Relaxed surfaces of CuInP4 (F222)

Miller indices refer to the conventional cell with roughly a = 9.9 Å, b = 9.9 Å, c = 4.3 Å. A slab's termination, or an adsorbate's site, needn't be the most stable one. Unless it was free, the lattice is the bulk crystal's, which may come from another functional.

A (131) slab (5 Cu, 5 In and 20 P atoms), relaxed in r2SCAN with the first 9 atoms held:
30
Lattice="5.5921 0 0 -2.4463 7.9531 0 0 0 26.0814" pbc="T T F"
P -0.507 4.993 10.867
Cu 1.515 3.801 11.005
P 1.906 6.747 12.441
In 4.311 2.028 12.982
P -0.987 4.658 12.981
P 2.386 4.683 13.003
P -2.138 7.931 13.502
Cu -0.116 6.739 13.641
P 2.721 1.733 15.076
P 5.091 0.89 7.072
P 3.191 6.821 7.574
P -0.265 6.841 7.866
P 1.113 2.004 8.086
In 0.015 4.331 8.147
Cu 3.171 0.856 8.326
P 3.526 3.836 9.772
P 0.645 1.755 10.249
P 4.017 1.775 10.338
In -1.993 7.082 10.321
P 0.735 7.611 15.63
P 2.955 7.563 15.583
In 2.576 4.93 15.742
P 4.252 2.897 16.203
Cu 0.686 1.657 16.323
P 1.085 4.615 17.888
In 4.181 0.019 18.14
P 1.462 2.501 18.321
P 3.652 2.537 18.323
Cu -1.135 4.787 18.318
P 2.575 5.763 19.063
